Relaxed point defects in Bi2SiO5 (Cmc21)

Each is one defect in a periodic cell, named by the atoms that it adds and removes. Nearby atoms may have rearranged, and its site needn't be the most stable one. Unless it was free, the lattice is the bulk crystal's, which may come from another functional.

One O vacancy (Bi16O39Si8, charge +1, atomic moments summing to 0.7 μB), loosely relaxed in r2SCAN:
63
Lattice="7.6178 2.7447 5.3405 7.6178 2.7447 -5.3405 0 10.9789 0" pbc="T T T"
Si 7.606 11.934 -4.354
Si 7.631 6.471 -4.335
O 7.618 5.624 -2.916
O 7.603 11.122 -2.922
O 8.951 3.64 -1.825
O 6.189 3.719 -1.817
O 6.241 9.178 -1.784
O 9 9.212 -1.764
Si 7.598 4.499 -1.685
Si 7.604 10.02 -1.662
Bi 2.576 9.706 -1.434
Bi 2.515 4.28 -1.295
Bi 5.133 6.994 -1.295
Bi 10.005 7.148 -1.266
Bi 12.721 9.776 -1.337
Bi 10.177 12.534 -1.31
Bi 5.091 12.55 -1.304
Bi 12.769 15.27 -1.253
O 7.636 5.347 -0.26
O 7.623 10.868 -0.251
O 11.405 5.59 -0.243
O 3.774 2.775 -0.071
O 3.825 5.54 -0.094
O 3.827 8.287 -0.129
O 11.37 8.337 -0.094
O 3.772 11.001 -0.141
O 11.448 11.049 -0.107
O 11.491 13.802 -0.12
O 8.971 7.312 0.827
O 13.829 15.476 0.8
O 1.377 4.581 0.904
O 6.223 7.267 0.885
O 13.847 10.001 0.869
O 1.348 10.057 0.895
O 9.05 12.739 0.921
O 6.274 12.808 0.855
Si 7.606 6.449 0.989
Si 7.635 11.964 1.001
Bi 2.393 1.033 1.256
Bi 10.137 3.93 1.35
Bi 2.54 6.703 1.324
Bi 12.655 6.769 1.324
Bi 5.095 9.451 1.333
Bi 12.761 12.17 1.329
Bi 5.088 3.905 1.42
Bi 10.136 9.496 1.378
O 7.666 5.637 2.425
O 7.598 11.111 2.421
O 11.418 5.429 2.518
O 3.79 10.976 2.523
O 11.45 13.637 2.528
O 3.779 5.418 2.589
O 3.816 8.196 2.558
O 11.415 8.176 2.562
O 11.466 10.912 2.561
O 9.037 3.7 3.543
O 9.009 9.186 3.548
O 6.272 3.717 3.602
O 6.231 9.19 3.566
Si 7.659 4.528 3.674
Si 7.622 9.996 3.662
O 7.702 5.365 5.101
O 7.659 10.835 5.092

One Si vacancy (Bi16O40Si7, charge -4), loosely relaxed in r2SCAN:
63
Lattice="7.6178 2.7447 5.3405 7.6178 2.7447 -5.3405 0 10.9789 0" pbc="T T T"
O 8.959 12.865 -4.397
Si 7.597 12.021 -4.343
O 7.591 11.146 -2.937
O 7.542 6.033 -1.975
O 6.271 9.155 -1.881
O 8.98 3.781 -1.758
O 9.024 9.258 -1.812
O 6.242 3.704 -1.708
Si 7.613 10.016 -1.721
Bi 5.227 6.934 -1.464
Bi 9.986 7.035 -1.517
Bi 10.188 12.5 -1.47
Si 7.596 4.544 -1.389
Bi 2.596 9.713 -1.436
Bi 5.038 12.559 -1.4
Bi 12.677 15.336 -1.369
Bi 12.784 9.711 -1.185
Bi 2.215 4.231 -0.976
O 0.719 2.337 -0.331
O 7.544 10.825 -0.282
O 11.442 13.802 -0.254
O 11.404 5.609 -0.174
O 11.362 8.288 -0.162
O 3.927 8.385 -0.207
O 11.299 11.047 -0.199
O 3.709 11.126 -0.176
O 3.783 2.818 -0.115
O 3.928 5.582 -0.147
O 7.632 4.834 0.276
O 8.965 7.155 0.725
O 9.018 12.721 0.733
O 6.261 7.099 0.778
O 13.478 10.009 0.875
O 6.247 12.76 0.928
O 13.823 15.541 0.87
O 1.728 4.674 1.038
Si 7.628 11.954 0.954
Si 7.636 6.313 1.053
Bi 12.783 11.996 1.236
Bi 2.388 1.306 1.296
Bi 10.142 3.901 1.251
Bi 5.05 4.046 1.308
Bi 2.585 6.673 1.263
Bi 12.629 6.802 1.301
Bi 10.152 9.386 1.328
Bi 5.065 9.493 1.302
O 7.701 11.099 2.378
O 3.789 2.73 2.533
O 11.431 5.374 2.487
O 11.387 8.145 2.519
O 3.887 8.242 2.54
O 11.345 10.932 2.493
O 3.841 10.961 2.46
O 11.428 13.636 2.521
O 3.865 5.499 2.553
O 7.7 5.786 2.616
O 8.762 3.353 3.087
O 8.989 9.21 3.635
O 6.243 9.267 3.604
O 6.197 3.913 3.713
Si 7.725 4.457 3.655
Si 7.63 10.059 3.679
O 7.656 10.953 5.067

One Si vacancy (Bi16O40Si7, charge -3, atomic moments summing to 0.9 μB), loosely relaxed in r2SCAN:
63
Lattice="7.6178 2.7447 5.3405 7.6178 2.7447 -5.3405 0 10.9789 0" pbc="T T T"
O 8.957 12.842 -4.396
Si 7.595 11.996 -4.342
O 7.582 11.097 -2.947
O 7.27 6.049 -2.045
O 6.28 9.094 -1.884
O 8.923 3.918 -1.808
O 9.038 9.231 -1.818
O 6.197 3.655 -1.67
Si 7.62 9.977 -1.719
Bi 10.09 7.022 -1.466
Bi 10.197 12.485 -1.467
Si 7.505 4.567 -1.394
Bi 5.177 6.964 -1.437
Bi 2.569 9.727 -1.428
Bi 5.036 12.539 -1.398
Bi 12.692 15.312 -1.362
Bi 12.811 9.723 -1.179
Bi 2.233 4.189 -1.005
O 0.764 2.342 -0.355
O 7.542 10.793 -0.285
O 11.427 13.819 -0.263
O 11.425 5.609 -0.164
O 3.92 8.387 -0.2
O 3.676 11.133 -0.198
O 11.31 11.061 -0.187
O 3.789 2.817 -0.106
O 3.96 5.595 -0.133
O 11.391 8.276 -0.137
O 7.598 4.918 0.246
O 9.009 12.724 0.705
O 6.271 7.18 0.778
O 8.982 7.194 0.765
O 13.519 10.05 0.843
Si 7.625 11.943 0.935
O 6.242 12.75 0.902
O 13.82 15.521 0.889
O 1.815 4.637 1.008
Si 7.634 6.371 1.073
Bi 12.806 12.027 1.226
Bi 2.392 1.306 1.284
Bi 10.126 3.898 1.252
Bi 5.065 4.017 1.321
Bi 2.579 6.678 1.296
Bi 12.67 6.754 1.315
Bi 10.159 9.382 1.348
Bi 5.091 9.484 1.324
O 7.703 11.102 2.368
O 11.415 5.379 2.5
O 3.879 8.236 2.543
O 11.478 8.193 2.538
O 11.408 10.912 2.529
O 3.845 10.963 2.463
O 11.396 13.616 2.499
O 3.797 2.725 2.552
O 3.87 5.482 2.572
O 7.683 5.799 2.618
O 8.729 3.34 3.059
O 9.004 9.209 3.619
O 6.254 9.254 3.569
Si 7.721 4.46 3.653
Si 7.641 10.053 3.662
O 6.191 3.936 3.751
O 7.641 10.934 5.059

One Bi vacancy (Bi15O40Si8, charge -3), loosely relaxed in r2SCAN:
63
Lattice="7.6178 2.7447 5.3405 7.6178 2.7447 -5.3405 0 10.9789 0" pbc="T T T"
Si 7.677 6.452 -4.323
Si 7.578 11.9 -4.331
O 7.785 5.608 -2.907
O 7.476 11.079 -2.896
O 6.322 3.698 -1.881
O 8.991 9.239 -1.786
Si 7.691 4.513 -1.66
O 6.234 9.133 -1.72
Si 7.589 9.994 -1.643
O 9.056 3.709 -1.466
Bi 10.132 12.654 -1.534
Bi 12.638 15.247 -1.477
Bi 10.19 6.963 -1.425
Bi 12.694 9.785 -1.374
Bi 2.542 4.255 -1.327
Bi 5.099 7.041 -1.34
Bi 5.032 12.474 -1.293
Bi 2.463 9.88 -1.191
O 7.557 5.414 -0.267
O 3.901 2.943 -0.196
O 11.431 8.267 -0.155
O 7.569 10.854 -0.225
O 11.417 11.04 -0.162
O 11.382 5.513 -0.121
O 3.776 5.601 -0.128
O 3.801 8.288 -0.126
O 3.9 10.987 -0.147
O 11.421 13.772 -0.118
O 1.372 4.627 0.864
O 6.202 7.26 0.913
O 8.97 7.311 0.911
O 1.415 9.814 0.932
O 13.865 9.938 0.945
O 6.255 12.805 0.929
O 13.878 15.546 0.885
Si 7.601 6.482 1.004
Si 7.618 11.951 1.031
O 9.016 12.719 0.956
Bi 10.113 3.914 1.276
Bi 5.079 3.985 1.324
Bi 12.737 6.627 1.321
Bi 2.509 6.774 1.303
Bi 10.17 9.415 1.293
Bi 5.062 9.544 1.282
Bi 12.632 12.177 1.31
O 7.642 5.621 2.42
O 7.537 11.078 2.441
O 11.42 5.387 2.525
O 3.781 5.49 2.514
O 11.428 8.13 2.533
O 3.814 8.185 2.505
O 11.428 10.868 2.532
O 11.408 13.65 2.52
O 3.837 2.834 2.598
O 4.001 10.876 2.643
O 8.993 3.682 3.523
O 6.244 3.758 3.615
O 6.313 9.046 3.551
O 9.051 9.253 3.58
Si 7.64 4.533 3.686
Si 7.616 9.963 3.68
O 7.708 5.392 5.084
O 7.493 10.783 5.111

One interstitial O atom (Bi16O41Si8, charge -2), loosely relaxed in r2SCAN:
65
Lattice="7.6178 2.7447 5.3405 7.6178 2.7447 -5.3405 0 10.9789 0" pbc="T T T"
Si 7.632 11.97 -4.351
Si 7.555 6.761 -4.304
O 7.578 8.445 -4.3
O 7.641 11.074 -2.955
O 7.545 5.863 -2.845
O 6.248 3.746 -1.929
O 8.994 3.857 -1.89
O 8.963 9.102 -1.812
O 6.192 9.191 -1.791
Si 7.586 4.627 -1.748
Si 7.603 9.963 -1.713
Bi 10.116 6.866 -1.365
Bi 12.563 9.63 -1.396
Bi 2.57 9.719 -1.384
Bi 5.1 12.393 -1.423
Bi 10.178 12.422 -1.392
Bi 2.549 4.079 -1.335
Bi 4.989 6.926 -1.32
Bi 12.709 15.173 -1.303
O 7.657 10.826 -0.295
O 3.899 2.726 -0.165
O 7.531 5.307 -0.234
O 3.806 5.427 -0.156
O 11.316 8.211 -0.151
O 3.77 8.291 -0.151
O 11.309 10.927 -0.153
O 11.403 13.759 -0.168
O 11.414 5.488 -0.126
O 3.845 10.993 -0.132
O 8.946 7.234 0.854
O 6.182 7.254 0.88
O 1.375 10.076 0.938
O 6.257 12.711 0.913
O 13.844 15.492 0.896
O 1.701 4.11 0.985
Si 7.561 6.434 0.988
O 13.419 9.623 0.989
Si 7.627 11.881 1.008
O 9.009 12.703 0.979
Bi 2.489 1.212 1.301
Bi 5.104 3.887 1.336
Bi 10.166 3.867 1.316
Bi 2.196 6.332 1.286
Bi 12.723 6.742 1.302
Bi 5.015 9.377 1.329
Bi 10.093 9.374 1.342
Bi 12.941 11.821 1.28
O 7.554 5.603 2.401
O 7.606 10.932 2.364
O 11.462 5.383 2.519
O 11.377 8.084 2.531
O 3.786 10.9 2.527
O 3.848 2.614 2.552
O 3.766 5.32 2.559
O 3.717 8.188 2.574
O 11.352 10.844 2.575
O 11.445 13.667 2.572
O 8.958 9.079 3.623
O 6.238 3.742 3.664
O 9.007 3.854 3.707
Si 7.591 4.622 3.748
O 6.175 9.184 3.699
Si 7.596 9.934 3.713
O 7.54 5.648 5.044
O 7.682 10.958 5.014

One interstitial O atom (Bi16O41Si8, charge -1, atomic moments summing to 0.9 μB), relaxed in r2SCAN:
65
Lattice="7.6178 2.7447 5.3405 7.6178 2.7447 -5.3405 0 10.9789 0" pbc="T T T"
O 7.545 8.29 -4.51
Si 7.618 11.93 -4.372
Si 7.601 6.632 -4.306
O 7.638 11.028 -2.985
O 7.535 5.756 -2.846
O 6.248 3.676 -1.857
O 9.001 3.784 -1.836
O 8.959 9.084 -1.814
O 6.179 9.175 -1.794
Si 7.591 4.559 -1.706
Si 7.597 9.94 -1.725
Bi 10.125 6.919 -1.375
Bi 5.024 6.969 -1.355
Bi 5.118 12.436 -1.38
Bi 10.122 12.487 -1.362
Bi 12.639 9.691 -1.287
Bi 2.499 9.754 -1.32
Bi 12.72 15.189 -1.297
Bi 2.522 4.139 -1.249
O 7.64 10.83 -0.324
O 7.552 5.292 -0.22
O 3.895 2.749 -0.141
O 3.811 5.488 -0.116
O 11.422 5.503 -0.118
O 11.352 8.236 -0.136
O 3.734 8.26 -0.13
O 3.817 11.019 -0.134
O 11.337 11.013 -0.144
O 11.397 13.765 -0.131
O 8.967 7.227 0.853
O 6.202 7.27 0.856
O 1.365 10.037 0.902
O 6.242 12.714 0.867
O 8.988 12.734 0.895
O 13.832 15.461 0.893
O 1.697 4.051 1.018
Si 7.571 6.437 0.987
O 13.485 9.677 1.015
Si 7.621 11.89 0.968
Bi 2.511 1.244 1.329
Bi 10.148 3.929 1.34
Bi 12.706 6.718 1.341
Bi 5.029 9.383 1.347
Bi 12.692 12.059 1.337
Bi 5.14 3.89 1.353
Bi 2.467 6.559 1.35
Bi 10.057 9.337 1.368
O 7.613 10.974 2.342
O 7.556 5.613 2.412
O 11.448 5.372 2.543
O 3.719 8.107 2.541
O 3.782 10.88 2.54
O 11.415 13.621 2.544
O 3.86 2.62 2.555
O 3.82 5.355 2.567
O 11.381 8.098 2.557
O 11.332 10.873 2.567
O 8.941 9.079 3.542
O 6.254 3.682 3.598
O 9.015 3.804 3.649
O 6.156 9.191 3.586
Si 7.598 4.574 3.715
Si 7.582 9.937 3.662
O 7.653 10.924 4.986
O 7.527 5.531 5.056

One interstitial Si atom (Bi16O40Si9, charge +4), loosely relaxed in r2SCAN:
65
Lattice="7.6178 2.7447 5.3405 7.6178 2.7447 -5.3405 0 10.9789 0" pbc="T T T"
Si 7.625 6.261 -4.286
Si 7.645 11.96 -4.29
O 6.144 6.945 -4.196
O 7.754 11.152 -2.86
O 7.797 5.491 -2.849
O 9.016 3.547 -1.694
O 6.253 3.622 -1.728
O 9.021 9.167 -1.674
O 6.228 9.3 -1.736
Si 7.65 4.408 -1.593
Si 7.667 10.032 -1.619
Bi 10.387 7.128 -1.351
Bi 12.683 15.233 -1.4
Bi 2.376 9.872 -1.316
Bi 5.08 12.489 -1.303
Bi 10.064 12.57 -1.272
Bi 2.522 4.181 -1.207
Bi 5.221 7.179 -1.243
O 11.913 8.431 -0.256
O 7.65 5.272 -0.188
O 3.785 5.6 -0.245
O 3.779 8.345 -0.189
O 7.66 10.885 -0.181
O 3.766 2.789 -0.063
O 11.482 5.535 -0.091
O 11.765 10.85 -0.092
O 3.699 11.086 -0.095
O 11.405 13.755 -0.061
O 1.28 4.462 0.775
O 1.33 10.134 0.822
O 6.295 7.296 0.942
O 8.913 12.922 0.871
Si 7.595 6.352 1.047
O 9.019 7.147 1.005
Si 12.094 9.6 1.032
Si 7.587 12.029 1.032
O 6.121 12.701 0.966
O 13.801 15.397 0.972
Bi 5.178 3.883 1.31
Bi 10.123 4.018 1.34
Bi 2.549 6.756 1.26
Bi 4.946 9.681 1.25
Bi 12.748 12.497 1.335
Bi 2.437 1.268 1.379
Bi 12.859 6.477 1.357
Bi 9.349 9.198 1.44
O 11.359 8.447 2.088
O 11.715 10.797 2.279
O 3.769 8.239 2.449
O 3.912 5.517 2.453
O 7.564 5.551 2.483
O 7.705 11.187 2.467
O 3.785 2.762 2.588
O 11.445 5.449 2.616
O 3.716 10.974 2.57
O 11.399 13.674 2.576
O 6.269 3.534 3.496
Bi 5.276 7.159 3.533
O 8.68 9.017 3.465
O 9.043 3.693 3.576
O 6.008 9.477 3.591
Si 7.599 4.411 3.697
Si 7.472 10.1 3.711
O 7.714 10.842 5.148
O 7.553 5.176 5.157

One interstitial Si atom (Bi16O40Si9, charge +5, atomic moments summing to 0.9 μB), loosely relaxed in r2SCAN:
65
Lattice="7.6178 2.7447 5.3405 7.6178 2.7447 -5.3405 0 10.9789 0" pbc="T T T"
Si 7.65 6.272 -4.267
Si 7.657 11.914 -4.285
O 6.197 7.008 -4.201
O 7.792 11.101 -2.859
O 7.794 5.529 -2.807
O 6.282 3.596 -1.734
O 6.205 9.318 -1.71
O 9.039 3.607 -1.639
Si 7.647 4.434 -1.558
Si 7.661 10.024 -1.586
O 8.994 9.129 -1.535
Bi 10.436 7.114 -1.378
Bi 12.677 15.214 -1.398
Bi 2.333 9.908 -1.334
Bi 5.054 12.482 -1.31
Bi 10.029 12.604 -1.251
Bi 2.5 4.151 -1.223
Bi 5.245 7.215 -1.249
O 3.769 5.622 -0.334
O 12.11 8.4 -0.309
O 3.769 8.36 -0.205
O 7.623 10.918 -0.173
O 3.774 2.793 -0.054
O 7.577 5.276 -0.138
O 11.503 5.534 -0.093
O 11.738 10.823 -0.115
O 3.667 11.09 -0.087
O 11.398 13.749 -0.053
O 1.326 4.446 0.78
O 1.302 10.139 0.818
O 8.896 12.93 0.907
O 8.977 7.156 1.003
O 6.235 7.285 1.042
Si 12.164 9.628 0.991
O 6.096 12.715 0.989
O 13.791 15.315 0.997
Si 7.566 6.358 1.094
Si 7.565 12.041 1.058
Bi 2.561 6.736 1.181
Bi 4.921 9.718 1.213
Bi 5.192 3.878 1.304
Bi 10.134 4.036 1.344
Bi 9.318 9.215 1.342
Bi 12.734 12.519 1.345
Bi 2.415 1.297 1.373
Bi 12.931 6.414 1.356
O 11.354 8.417 1.858
O 11.752 10.753 2.28
O 3.913 5.549 2.429
O 3.732 8.276 2.42
O 7.527 5.582 2.546
O 7.648 11.175 2.48
O 3.79 2.774 2.596
O 11.469 5.458 2.608
O 3.702 10.991 2.572
O 11.388 13.671 2.584
O 8.728 9.02 3.42
O 6.285 3.502 3.51
Bi 5.239 7.201 3.451
O 9.05 3.722 3.584
O 6.043 9.383 3.615
Si 7.591 4.411 3.732
Si 7.501 10.058 3.707
O 7.728 10.799 5.149
O 7.561 5.153 5.206

One interstitial Si atom (Bi16O40Si9, charge +3, atomic moments summing to 0.8 μB), loosely relaxed in r2SCAN:
65
Lattice="7.6178 2.7447 5.3405 7.6178 2.7447 -5.3405 0 10.9789 0" pbc="T T T"
Si 7.594 6.332 -4.316
Si 7.664 11.903 -4.332
O 7.771 5.561 -2.86
O 7.895 11.045 -2.936
O 6.306 3.604 -1.777
O 6.159 9.393 -1.764
O 9.056 3.629 -1.708
Si 7.664 4.45 -1.619
Si 7.603 10.089 -1.611
Bi 2.578 4.317 -1.383
O 8.886 9.141 -1.373
Bi 12.715 15.213 -1.392
Bi 10.366 7.036 -1.323
Bi 5.212 7.114 -1.256
Bi 2.384 9.854 -1.326
Bi 5.066 12.509 -1.316
Bi 10.049 12.603 -1.302
O 7.552 11.107 -0.287
O 7.607 5.276 -0.192
O 3.806 5.633 -0.206
O 3.767 2.85 -0.105
O 11.496 5.509 -0.11
O 3.776 8.326 -0.149
O 11.79 8.333 -0.127
O 3.717 11.081 -0.105
O 11.408 13.74 -0.083
O 11.688 10.797 -0.048
O 1.219 4.561 0.73
O 1.293 10.158 0.794
O 8.904 12.968 0.896
O 9.075 7.069 1.005
O 6.312 7.274 1.018
Si 7.552 12.12 1.042
O 6.094 12.801 1.002
O 13.781 15.235 0.992
Si 7.613 6.335 1.071
Bi 9.052 9.233 1.09
Si 11.956 9.514 1.142
O 13.702 9.713 1.06
Bi 2.571 6.755 1.244
Bi 2.456 1.297 1.324
Bi 5.149 3.919 1.317
Bi 10.14 4.015 1.336
Bi 4.982 9.628 1.27
Bi 12.741 12.437 1.331
Bi 12.916 6.517 1.357
O 11.685 10.751 2.346
O 11.809 8.302 2.364
O 7.643 11.22 2.443
O 3.869 5.519 2.523
O 7.604 5.519 2.496
O 3.789 8.243 2.501
O 3.72 10.967 2.545
O 3.8 2.746 2.575
O 11.465 5.458 2.576
O 11.405 13.656 2.559
O 8.792 9.061 3.382
O 6.275 3.538 3.537
O 9.056 3.671 3.596
Bi 5.253 7.142 3.642
O 6.08 9.407 3.591
Si 7.619 4.401 3.721
Si 7.549 10.057 3.66
O 7.792 10.811 5.096
O 7.577 5.191 5.166

One interstitial Bi atom (Bi17O40Si8, charge +5), loosely relaxed in r2SCAN:
65
Lattice="7.6178 2.7447 5.3405 7.6178 2.7447 -5.3405 0 10.9789 0" pbc="T T T"
Bi 7.892 3.324 -4.355
O 8.938 7.48 -4.382
Si 7.561 6.662 -4.295
Si 7.571 11.525 -4.262
O 6.373 12.652 -4.336
O 7.586 5.716 -2.931
O 7.507 10.897 -2.772
O 8.695 3.542 -2.071
O 6.062 3.939 -1.727
Si 7.536 4.606 -1.67
O 6.229 8.927 -1.748
O 9.023 9.216 -1.523
Si 7.533 9.823 -1.495
Bi 5.271 12.724 -1.481
Bi 5.096 6.918 -1.44
Bi 10.003 7.12 -1.375
Bi 2.708 9.712 -1.42
Bi 12.663 9.695 -1.351
Bi 2.409 4.377 -1.319
Bi 10.194 12.48 -1.338
Bi 12.777 15.346 -1.305
O 7.765 5.411 -0.265
O 11.438 11.08 -0.152
O 11.417 13.889 -0.22
O 3.89 2.8 -0.126
O 3.767 5.556 -0.107
O 11.325 5.563 -0.11
O 3.905 8.245 -0.112
O 11.341 8.339 -0.112
O 4.198 10.865 -0.126
O 7.29 10.594 -0.007
O 9.034 12.537 0.673
O 6.293 12.903 0.834
O 6.226 7.225 0.934
O 8.995 7.41 0.871
O 1.335 9.651 0.933
Si 7.687 6.497 1.001
O 13.734 10.11 0.97
Si 7.57 11.939 1.007
Bi 3.139 1.28 1.211
Bi 10.212 4.02 1.256
Bi 5.167 4.1 1.33
Bi 2.535 6.718 1.304
Bi 12.406 6.923 1.278
Bi 5.165 9.29 1.297
Bi 9.989 9.556 1.264
Bi 12.723 12.131 1.357
O 7.829 5.558 2.365
O 3.938 2.718 2.539
O 11.346 5.497 2.544
O 3.854 8.179 2.523
O 11.274 8.251 2.52
O 4.246 10.9 2.499
O 3.777 5.467 2.565
O 11.38 10.939 2.583
O 7.628 11.303 2.554
O 11.436 13.751 2.562
O 6.373 9.079 3.133
O 9.059 9.276 3.546
O 6.079 3.994 3.619
Si 7.631 10.009 3.589
Si 7.543 4.66 3.704
O 8.691 3.569 4.086
O 7.579 5.67 5.035
O 7.373 10.517 5.152

One interstitial Bi atom (Bi17O40Si8, charge +3), loosely relaxed in r2SCAN:
65
Lattice="7.6178 2.7447 5.3405 7.6178 2.7447 -5.3405 0 10.9789 0" pbc="T T T"
O 8.931 12.521 -4.354
Si 7.596 6.653 -4.3
Si 7.621 11.537 -4.283
O 6.335 12.556 -4.34
Bi 7.669 3.334 -4.11
O 7.592 5.794 -2.868
O 7.596 10.868 -2.828
O 6.291 3.743 -1.984
O 8.872 3.699 -2.034
Si 7.602 4.64 -1.652
O 6.212 9.063 -1.636
O 9.025 9.126 -1.623
Si 7.6 9.859 -1.516
Bi 5.16 12.552 -1.456
Bi 5.09 7.039 -1.366
Bi 10.027 7.106 -1.427
Bi 2.611 9.748 -1.411
Bi 12.717 9.787 -1.372
Bi 10.211 12.487 -1.391
Bi 2.47 4.321 -1.306
Bi 12.684 15.244 -1.338
O 7.648 5.315 -0.19
O 11.285 5.515 -0.157
O 3.971 11.041 -0.191
O 11.426 11.073 -0.153
O 3.949 2.858 -0.132
O 3.811 5.557 -0.124
O 3.807 8.29 -0.132
O 11.325 8.319 -0.133
O 7.585 10.78 -0.147
O 11.398 13.817 -0.14
O 8.967 7.352 0.811
O 1.382 4.671 0.945
O 6.191 7.217 0.877
O 13.803 10.143 0.916
O 9.049 12.705 0.912
O 6.278 12.84 0.854
Si 7.624 6.499 1.008
Si 7.618 11.966 1.035
Bi 2.958 1.384 1.19
Bi 12.325 6.872 1.21
Bi 10.1 3.931 1.328
Bi 2.592 6.74 1.301
Bi 5.194 9.403 1.287
Bi 9.997 9.52 1.286
Bi 12.678 12.17 1.313
Bi 5.21 4.069 1.352
O 7.689 5.673 2.434
O 3.953 2.734 2.521
O 3.83 5.451 2.547
O 11.338 5.451 2.548
O 3.836 8.21 2.544
O 11.279 8.208 2.507
O 3.964 10.98 2.55
O 7.571 11.153 2.502
O 11.431 13.699 2.542
O 11.37 10.952 2.552
O 6.233 9.087 3.448
O 8.989 9.13 3.44
Si 7.597 9.915 3.612
O 6.239 3.817 3.671
Si 7.63 4.628 3.708
O 8.975 3.751 3.785
O 7.612 5.546 5.119
O 7.592 10.536 5.144

One interstitial Bi atom (Bi17O40Si8, charge +2, atomic moments summing to 0.8 μB), loosely relaxed in r2SCAN:
65
Lattice="7.6178 2.7447 5.3405 7.6178 2.7447 -5.3405 0 10.9789 0" pbc="T T T"
Si 7.595 6.623 -4.305
O 8.995 7.399 -4.34
Si 7.587 11.471 -4.293
O 8.944 12.37 -4.322
Bi 7.716 3.291 -4.236
O 7.553 5.685 -2.925
O 7.456 10.855 -2.813
O 8.592 3.5 -2.073
Si 7.481 4.607 -1.632
O 6.247 8.997 -1.569
O 9.053 9.207 -1.626
O 5.984 4.035 -1.52
Si 7.59 9.863 -1.493
Bi 5.067 6.999 -1.377
Bi 10.066 7.114 -1.41
Bi 2.641 9.766 -1.416
Bi 12.735 9.755 -1.371
Bi 10.24 12.463 -1.416
Bi 5.194 12.665 -1.419
Bi 2.459 4.349 -1.311
Bi 12.716 15.276 -1.327
O 7.891 5.382 -0.257
O 11.338 5.557 -0.151
O 3.999 11.068 -0.209
O 11.465 11.086 -0.173
O 11.398 13.82 -0.161
O 3.896 2.878 -0.121
O 3.772 5.572 -0.1
O 3.799 8.285 -0.136
O 11.338 8.358 -0.134
O 7.561 10.792 -0.122
O 6.18 7.128 0.827
O 8.945 7.458 0.827
O 13.802 10.115 0.916
O 6.274 12.855 0.868
O 13.929 15.212 0.852
Si 7.66 6.508 0.962
O 9.045 12.7 0.964
Si 7.609 11.974 1.063
Bi 2.989 1.365 1.224
Bi 10.108 3.932 1.343
Bi 5.183 4.106 1.284
Bi 2.568 6.758 1.33
Bi 12.362 6.894 1.276
Bi 5.21 9.366 1.259
Bi 10.009 9.546 1.27
Bi 12.68 12.187 1.309
O 7.723 5.676 2.382
O 3.955 2.79 2.549
O 3.833 5.467 2.547
O 3.857 8.187 2.537
O 11.261 8.25 2.526
O 3.981 10.911 2.545
O 11.377 10.98 2.546
O 7.536 11.163 2.534
O 11.47 13.716 2.535
O 11.342 5.474 2.566
O 6.294 9.006 3.375
O 9.031 9.181 3.441
O 9.057 3.799 3.647
Si 7.604 9.894 3.607
O 6.308 3.803 3.679
Si 7.682 4.637 3.661
O 7.653 5.592 5.049
O 7.558 10.413 5.168

O in place of one Si atom (Bi16O41Si7, charge +2, atomic moments summing to 1.7 μB), loosely relaxed in r2SCAN:
64
Lattice="7.6178 2.7447 5.3405 7.6178 2.7447 -5.3405 0 10.9789 0" pbc="T T T"
O 8.074 7.94 -4.97
Si 7.6 11.922 -4.338
O 6.222 12.763 -4.336
O 7.468 7.058 -4.197
O 7.689 10.975 -2.966
O 11.162 7.971 -2.851
O 6.375 4.359 -2.012
O 8.432 6.117 -1.991
O 8.96 3.535 -1.822
O 6.198 9.167 -1.77
O 8.974 9.037 -1.707
Si 7.615 9.93 -1.662
Bi 2.58 4.269 -1.521
Si 7.854 4.655 -1.444
Bi 2.499 9.671 -1.377
Bi 12.815 9.812 -1.355
Bi 12.595 15.238 -1.418
Bi 5.176 6.97 -1.345
Bi 4.989 12.42 -1.335
Bi 10.124 12.47 -1.321
Bi 10.103 7.11 -1.22
O 7.63 10.847 -0.289
O 3.696 2.775 -0.179
O 11.333 5.629 -0.225
O 11.424 8.375 -0.169
O 3.728 11.036 -0.155
O 0.1 1.941 -0.07
O 3.758 5.532 -0.14
O 3.817 8.251 -0.112
O 11.534 11.065 -0.131
O 11.408 13.791 -0.144
O 7.714 4.883 0.201
O 9.022 7.129 0.769
O 6.212 12.788 0.805
O 9.009 12.763 0.835
O 6.271 7.062 0.89
O 1.394 9.969 0.88
Si 7.595 11.968 0.946
O 13.703 9.881 1.045
Si 7.657 6.284 1.123
Bi 2.565 6.79 1.238
Bi 2.345 1.136 1.311
Bi 4.989 3.889 1.297
Bi 10.103 3.924 1.328
Bi 12.895 6.751 1.326
Bi 5.088 9.451 1.321
Bi 10.192 9.572 1.341
Bi 12.738 12.275 1.348
O 7.547 11.14 2.375
O 3.677 2.582 2.498
O 11.488 5.495 2.521
O 3.882 8.04 2.512
O 11.455 8.196 2.478
O 3.776 10.841 2.501
O 11.467 10.936 2.532
O 11.439 13.651 2.56
O 7.773 5.71 2.681
O 8.943 3.456 3.327
O 6.157 3.718 3.416
O 6.244 9.156 3.481
O 9.036 9.288 3.481
Si 7.609 10.028 3.62
Si 7.632 4.341 3.674
O 7.555 10.892 5.031
